Relaxed surfaces of Sb3La3BiCu3 (R3m)

Miller indices refer to the conventional cell with roughly a = 4.5 Å, c = 45.7 Å. A slab's termination, or an adsorbate's site, needn't be the most stable one. Unless it was free, the lattice is the bulk crystal's, which may come from another functional.

A (10-17) slab (4 Bi, 12 Cu, 12 La and 12 Sb atoms), relaxed in r2SCAN with the first 18 atoms held:
40
Lattice="4.495 0 0 -2.2475 17.6655 0 0 0 28.3878" pbc="T T F"
Sb 0 15.667 11.946
La 0 0.338 12.058
Sb 2.247 2.67 12.173
La 0 5.006 12.286
Sb 2.247 7.351 12.393
La 0 9.674 12.513
Bi 2.247 12.042 12.607
Cu 0 13.399 13.306
Cu 2.247 14.948 13.89
Cu 0 16.458 14.498
Sb 0 0.003 15.285
La 2.247 2.339 15.397
Sb 0 4.672 15.512
La 2.247 7.007 15.625
Sb 0 9.353 15.731
La 2.247 11.675 15.852
Bi 0 14.043 15.945
Cu 2.247 15.4 16.645
Sb 2.247 13.603 8.58
Sb 0 0.544 8.749
Cu 0 12.375 8.676
La 0 15.879 8.794
La 2.247 2.831 8.984
Sb 0 5.168 8.972
Bi 0 9.809 9.127
La 2.247 7.448 9.223
Cu 2.247 11.242 9.863
Cu 0 13.154 10.911
Cu 2.247 14.53 11.084
Cu 0 16.66 16.969
Cu 2.247 17.525 17.799
La 0 4.727 18.718
La 0 9.313 18.924
Sb 2.247 2.453 18.99
Sb 2.247 7.003 18.961
La 0 13.958 19.146
Sb 2.247 11.649 19.168
Cu 0 17.567 19.252
Cu 0 1.403 19.613
Bi 2.247 16.271 20.103

A (1 0 -1 10) slab (4 Bi, 12 Cu, 12 La and 12 Sb atoms), relaxed in r2SCAN with the first 20 atoms held:
40
Lattice="4.495 0 0 0 19.9484 0 0 0 26.2087" pbc="T T F"
Bi 2.247 11.423 10.777
La 0 9.073 11.081
Cu 0 12.878 11.239
Sb 2.247 6.763 11.351
La 0 4.433 11.638
Cu 2.247 14.503 11.556
Sb 2.247 2.111 11.918
Cu 0 16.094 11.902
La 0 19.741 12.195
Sb 2.247 17.419 12.475
Bi 0 13.955 13.733
La 2.247 11.605 14.038
Cu 2.247 15.41 14.196
Sb 0 9.295 14.307
Cu 0 17.035 14.513
La 2.247 6.965 14.595
Sb 0 4.643 14.874
Cu 2.247 18.626 14.858
La 2.247 2.325 15.152
Sb 0 0.003 15.432
Bi 0 8.95 7.599
La 2.247 6.486 8.188
Sb 0 4.176 8.323
Cu 2.247 9.936 8.585
La 2.247 1.836 8.737
Sb 0 19.47 8.879
Cu 0 11.325 9.055
Cu 2.247 13.684 9.329
La 2.247 17.186 9.319
Sb 0 14.88 9.352
Cu 0 17.837 16.821
La 0 14.186 16.911
Bi 2.247 16.561 17.025
Cu 2.247 19.88 17.103
Sb 2.247 11.887 17.335
La 0 9.533 17.5
Cu 0 1.431 17.591
Sb 2.247 7.187 17.906
La 0 4.816 18.05
Sb 2.247 2.388 18.437
